Relaxed surfaces of TaNb5Se8 (Pm)

Miller indices refer to the conventional cell with roughly a = 10.0 Å, b = 3.5 Å, c = 10.0 Å, beta = 120.0°. A slab's termination, or an adsorbate's site, needn't be the most stable one. Unless it was free, the lattice is the bulk crystal's, which may come from another functional.

A (10-1) slab (5 Nb, 8 Se and 1 Ta atoms), relaxed in RPBE with the first 5 atoms held:
14
Lattice="3.483 0 0 0 10.2539 0 0 0 22.2064" pbc="T T F"
Se 1.742 2.074 10.883
Se 0 5.114 11.346
Se 0 9.121 11.448
Nb 1.742 7.186 11.766
Nb 0 1.401 12.705
Nb 0 5.702 7.58
Se 0 3.199 7.694
Se 1.742 7.084 8.906
Nb 1.742 4.424 9.253
Nb 1.742 3.763 12.911
Ta 0 8.326 13.81
Se 1.742 6.443 14.346
Se 1.742 10.23 14.488
Se 0 3.051 14.708

A (10-1) slab (5 Nb, 8 Se and 1 Ta atoms), relaxed in RPBE with the first 5 atoms held:
14
Lattice="3.483 0 0 0 10.2539 0 0 0 22.2064" pbc="T T F"
Nb 0 5.702 6.33
Se 0 3.199 6.444
Se 1.742 7.084 7.656
Nb 1.742 4.424 8.003
Se 1.742 2.074 9.633
Se 0 9.169 9.989
Se 0 5.145 10.082
Nb 1.742 7.225 10.434
Nb 0 1.345 11.487
Nb 1.742 3.763 11.644
Ta 0 8.358 12.414
Se 1.742 6.499 13.019
Se 1.742 10.224 13.191
Se 0 3.053 13.445

A (10-1) slab with H added as an adsorbate (1 H, 10 Nb, 16 Se and 2 Ta atoms), relaxed in RPBE with the first 18 atoms held:
29
Lattice="6.9661 0 0 0 10.2539 0 0 0 22.2064" pbc="T T F"
Se 0 3.051 6.249
Se 3.483 3.051 6.249
Se 1.742 10.23 6.469
Se 5.225 10.23 6.469
Se 1.742 6.443 6.61
Se 5.225 6.443 6.61
Ta 0 8.326 7.147
Ta 3.483 8.326 7.147
Nb 1.742 3.763 8.046
Nb 5.225 3.763 8.046
Nb 0 1.401 8.251
Nb 3.483 1.401 8.251
Nb 1.742 7.186 9.19
Nb 5.225 7.186 9.19
Se 0 9.121 9.509
Se 3.483 9.121 9.509
Se 0 5.114 9.611
Se 3.483 5.114 9.611
Se 1.742 2.094 10.071
Se 5.224 2.1 10.072
Nb 1.742 4.469 11.619
Nb 5.224 4.396 11.698
Se 1.742 7.154 11.947
Se 5.224 6.995 12.192
Se 0.011 3.236 13.225
Se 3.472 3.236 13.226
Nb 0.228 5.744 13.434
Nb 3.255 5.744 13.435
H 1.741 5.599 14.726

A (10-1) slab with H added as an adsorbate (1 H, 10 Nb, 16 Se and 2 Ta atoms), relaxed in RPBE with the first 18 atoms held:
29
Lattice="6.9661 0 0 0 10.2539 0 0 0 22.2064" pbc="T T F"
Se 0 3.051 6.249
Se 3.483 3.051 6.249
Se 1.742 10.23 6.469
Se 5.225 10.23 6.469
Se 1.742 6.443 6.61
Se 5.225 6.443 6.61
Ta 0 8.326 7.147
Ta 3.483 8.326 7.147
Nb 1.742 3.763 8.046
Nb 5.225 3.763 8.046
Nb 0 1.401 8.251
Nb 3.483 1.401 8.251
Nb 1.742 7.186 9.19
Nb 5.225 7.186 9.19
Se 0 9.121 9.509
Se 3.483 9.121 9.509
Se 0 5.114 9.611
Se 3.483 5.114 9.611
Se 1.759 2.091 10.069
Se 5.207 2.091 10.069
Nb 1.903 4.412 11.68
Nb 5.064 4.412 11.68
Se 1.75 7.07 12.024
Se 5.216 7.07 12.024
Se 0 3.273 13.117
Se 3.483 3.197 13.387
Nb 3.483 5.698 13.397
Nb 0 5.771 13.368
H 0 5.981 15.183

A (10-1) slab with S added as an adsorbate (10 Nb, 1 S, 16 Se and 2 Ta atoms), relaxed in RPBE with the first 18 atoms held:
29
Lattice="6.9661 0 0 0 10.2539 0 0 0 22.2064" pbc="T T F"
Se 0 3.051 6.249
Se 3.483 3.051 6.249
Se 1.742 10.23 6.469
Se 5.225 10.23 6.469
Se 1.742 6.443 6.61
Se 5.225 6.443 6.61
Ta 0 8.326 7.147
Ta 3.483 8.326 7.147
Nb 1.742 3.763 8.046
Nb 5.225 3.763 8.046
Nb 0 1.401 8.251
Nb 3.483 1.401 8.251
Nb 1.742 7.186 9.19
Nb 5.225 7.186 9.19
Se 0 9.121 9.509
Se 3.483 9.121 9.509
Se 0 5.114 9.611
Se 3.483 5.114 9.611
Se 1.741 2.093 10.071
Se 5.225 2.091 10.074
Nb 5.227 4.401 11.563
Nb 1.74 4.469 11.583
Se 1.741 7.116 11.921
Se 5.224 6.966 12.249
Se 3.492 3.303 13.198
Se 6.957 3.301 13.199
Nb 0.298 5.786 13.538
Nb 3.182 5.787 13.539
S 1.741 5.76 15.453

A (100) slab (5 Nb, 8 Se and 1 Ta atoms), relaxed in RPBE with the first 5 atoms held:
14
Lattice="3.483 0 0 0 10.2393 0 0 0 22.2183" pbc="T T F"
Se 0 2.084 10.903
Se 1.742 5.121 11.356
Se 1.742 9.117 11.45
Nb 0 7.202 11.783
Nb 1.742 1.394 12.739
Nb 1.742 5.69 7.585
Se 1.742 3.185 7.7
Se 0 7.07 8.91
Nb 0 4.409 9.256
Ta 0 3.785 12.912
Nb 1.742 8.3 13.823
Se 0 6.389 14.308
Se 0 0.012 14.467
Se 1.742 3.102 14.718

A (100) slab (5 Nb, 8 Se and 1 Ta atoms), relaxed in RPBE with the first 5 atoms held:
14
Lattice="3.483 0 0 0 10.2393 0 0 0 22.2183" pbc="T T F"
Nb 1.742 5.69 6.335
Se 1.742 3.185 6.45
Se 0 7.07 7.66
Nb 0 4.409 8.006
Se 0 2.084 9.653
Se 1.742 9.157 10.014
Se 1.742 5.143 10.089
Nb 0 7.237 10.454
Nb 1.742 1.33 11.513
Ta 0 3.779 11.645
Nb 1.742 8.316 12.444
Se 0 6.425 12.985
Se 0 10.23 13.185
Se 1.742 3.098 13.45

A (100) slab with H added as an adsorbate (1 H, 10 Nb, 16 Se and 2 Ta atoms), relaxed in RPBE with the first 18 atoms held:
29
Lattice="6.9661 0 0 0 10.2393 0 0 0 22.2183" pbc="T T F"
Se 1.742 3.102 6.251
Se 5.225 3.102 6.251
Se 0 0.012 6.501
Se 3.483 0.012 6.501
Se 0 6.389 6.661
Se 3.483 6.389 6.661
Nb 1.742 8.3 7.145
Nb 5.225 8.3 7.145
Ta 0 3.785 8.056
Ta 3.483 3.785 8.056
Nb 1.742 1.394 8.229
Nb 5.225 1.394 8.229
Nb 0 7.202 9.185
Nb 3.483 7.202 9.185
Se 1.742 9.117 9.518
Se 5.225 9.117 9.518
Se 1.742 5.121 9.613
Se 5.225 5.121 9.613
Se 0 2.105 10.058
Se 3.483 2.112 10.061
Nb 0.003 4.452 11.624
Nb 3.479 4.391 11.701
Se 0.001 7.136 11.947
Se 3.484 6.994 12.191
Se 1.732 3.226 13.23
Se 5.234 3.225 13.224
Nb 1.525 5.737 13.434
Nb 5.442 5.735 13.431
H 6.965 5.605 14.712

A (100) slab with H added as an adsorbate (1 H, 10 Nb, 16 Se and 2 Ta atoms), relaxed in RPBE with the first 18 atoms held:
29
Lattice="6.9661 0 0 0 10.2393 0 0 0 22.2183" pbc="T T F"
Se 1.742 3.102 6.251
Se 5.225 3.102 6.251
Se 0 0.012 6.501
Se 3.483 0.012 6.501
Se 0 6.389 6.661
Se 3.483 6.389 6.661
Nb 1.742 8.3 7.145
Nb 5.225 8.3 7.145
Ta 0 3.785 8.056
Ta 3.483 3.785 8.056
Nb 1.742 1.394 8.229
Nb 5.225 1.394 8.229
Nb 0 7.202 9.185
Nb 3.483 7.202 9.185
Se 1.742 9.117 9.518
Se 5.225 9.117 9.518
Se 1.742 5.121 9.613
Se 5.225 5.121 9.613
Se 0.019 2.105 10.056
Se 3.464 2.105 10.056
Nb 0.162 4.398 11.685
Nb 3.321 4.398 11.685
Se 0.007 7.057 12.031
Se 3.476 7.057 12.031
Se 5.225 3.257 13.116
Se 1.742 3.187 13.393
Nb 1.742 5.689 13.401
Nb 5.225 5.757 13.373
H 5.225 5.959 15.189

A (100) slab with S added as an adsorbate (10 Nb, 1 S, 16 Se and 2 Ta atoms), relaxed in RPBE with the first 18 atoms held:
29
Lattice="6.9661 0 0 0 10.2393 0 0 0 22.2183" pbc="T T F"
Se 1.742 3.102 6.251
Se 5.225 3.102 6.251
Se 0 0.012 6.501
Se 3.483 0.012 6.501
Se 0 6.389 6.661
Se 3.483 6.389 6.661
Nb 1.742 8.3 7.145
Nb 5.225 8.3 7.145
Ta 0 3.785 8.056
Ta 3.483 3.785 8.056
Nb 1.742 1.394 8.229
Nb 5.225 1.394 8.229
Nb 0 7.202 9.185
Nb 3.483 7.202 9.185
Se 1.742 9.117 9.518
Se 5.225 9.117 9.518
Se 1.742 5.121 9.613
Se 5.225 5.121 9.613
Se 0 2.103 10.059
Se 3.483 2.101 10.063
Nb 3.484 4.387 11.562
Nb 6.965 4.449 11.583
Se 0 7.093 11.923
Se 3.484 6.949 12.269
Se 1.752 3.284 13.198
Se 5.213 3.286 13.201
Nb 1.439 5.766 13.544
Nb 5.53 5.769 13.546
S 0.003 5.735 15.463

A (100) slab (10 Nb, 16 Se and 2 Ta atoms), relaxed in RPBE with the first 18 atoms held:
28
Lattice="6.9661 0 0 0 10.2393 0 0 0 22.2183" pbc="T T F"
Se 1.742 3.102 6.251
Se 5.225 3.102 6.251
Se 0 0.012 6.501
Se 3.483 0.012 6.501
Se 0 6.389 6.661
Se 3.483 6.389 6.661
Nb 1.742 8.3 7.145
Nb 5.225 8.3 7.145
Ta 0 3.785 8.056
Ta 3.483 3.785 8.056
Nb 1.742 1.394 8.229
Nb 5.225 1.394 8.229
Nb 0 7.202 9.185
Nb 3.483 7.202 9.185
Se 1.742 9.117 9.518
Se 5.225 9.117 9.518
Se 1.742 5.121 9.613
Se 5.225 5.121 9.613
Se 0 2.111 10.059
Se 3.483 2.112 10.06
Nb 0 4.418 11.715
Nb 3.483 4.417 11.714
Se -0.001 7.078 12.057
Se 3.484 7.079 12.056
Se 1.74 3.193 13.269
Se 5.226 3.196 13.271
Nb 1.741 5.699 13.382
Nb 5.225 5.702 13.385
